Relaxed point defects in PtGaO4 (I41md)

Each is one defect in a periodic cell, named by the atoms that it adds and removes. Nearby atoms may have rearranged, and its site needn't be the most stable one. Unless it was free, the lattice is the bulk crystal's, which may come from another functional.

One O vacancy (Ga16O63Pt16, net moment 13.9 μB), relaxed in r2SCAN:
95
Lattice="6.37 -6.37 6.1575 6.37 6.37 6.1575 -6.37 6.37 6.1575" pbc="T T T"
Pt 0 0.022 0.022
O 1.223 0.121 1.58
O 1.212 0.075 4.536
O 4.429 -3.185 4.581
Pt 3.184 0.006 4.604
O -1.884 3.108 4.561
O 1.884 3.108 4.561
O 4.414 3.195 4.586
Ga 0 3.359 4.662
O 3.162 -1.246 6.111
Pt 0 0.022 6.142
O 3.193 1.243 6.125
O 0 1.98 6.12
Ga -3.164 3.175 6.058
Ga 3.164 3.175 6.058
O -3.193 5.114 6.14
O 3.193 5.114 6.14
Pt 6.37 -0.018 6.171
O 0 4.462 6.179
O 4.414 -3.199 7.636
Pt 6.37 -3.163 7.633
Ga 3.18 -0.006 7.601
O 4.415 3.156 7.648
Ga -3.193 6.368 7.611
Ga 3.193 6.368 7.611
O 5.128 -0.052 7.681
O 7.611 -0.052 7.681
O 1.243 0.001 7.659
Pt 6.37 3.132 7.682
O -1.953 3.184 7.66
Pt 0 3.189 7.716
O 1.953 3.184 7.66
O -1.248 6.397 7.685
O 1.248 6.397 7.685
O 5.147 6.491 7.737
Pt 3.191 -3.185 9.222
O 6.37 -2.027 9.206
O 3.2 -1.232 9.196
Ga 6.37 -0.034 9.166
O 3.184 1.221 9.195
O 0 1.92 9.199
O 6.37 1.888 9.194
Pt 3.191 3.175 9.232
Pt 9.549 3.175 9.232
O 6.37 4.331 9.214
O 0 4.438 9.221
O -3.205 5.135 9.189
O 3.205 5.135 9.189
Ga 6.37 6.15 9.166
Ga 0 6.387 9.161
O -3.165 7.603 9.187
O 3.165 7.603 9.187
O 0 8.332 9.212
O 1.226 -0.009 10.743
O 5.142 -0.018 10.748
O 7.598 -0.018 10.748
Ga 0 3.149 10.65
Ga 6.37 3.124 10.695
O 1.941 3.185 10.738
O 4.437 3.163 10.745
O 8.303 3.163 10.745
O -1.233 6.373 10.739
O 1.233 6.373 10.739
O 5.158 6.445 10.693
Ga 0 9.577 10.691
O 1.956 9.565 10.743
Pt 3.18 -0.007 10.779
Pt 9.56 -0.007 10.779
Pt 3.186 6.376 10.762
O 0 1.977 12.24
Ga 3.192 3.181 12.216
Ga 9.548 3.181 12.216
O 0 4.421 12.216
Pt 6.37 0.037 12.338
O 3.181 1.239 12.288
O 9.559 1.239 12.288
O 6.37 1.974 12.285
O 6.37 4.436 12.258
O 3.208 5.124 12.268
O 3.177 7.613 12.283
O 0 8.305 12.253
O 0 10.788 12.303
O 1.956 3.171 13.794
O 4.419 3.206 13.814
O 8.321 3.206 13.814
Ga 3.19 6.364 13.759
O 5.127 6.371 13.817
O 1.955 9.526 13.805
Pt 6.37 3.209 13.858
Ga 6.37 6.364 15.301
Pt 3.179 3.185 15.38
O 6.37 4.443 15.372
O 3.17 5.138 15.353
O 3.186 7.591 15.353
O 5.144 6.361 16.901
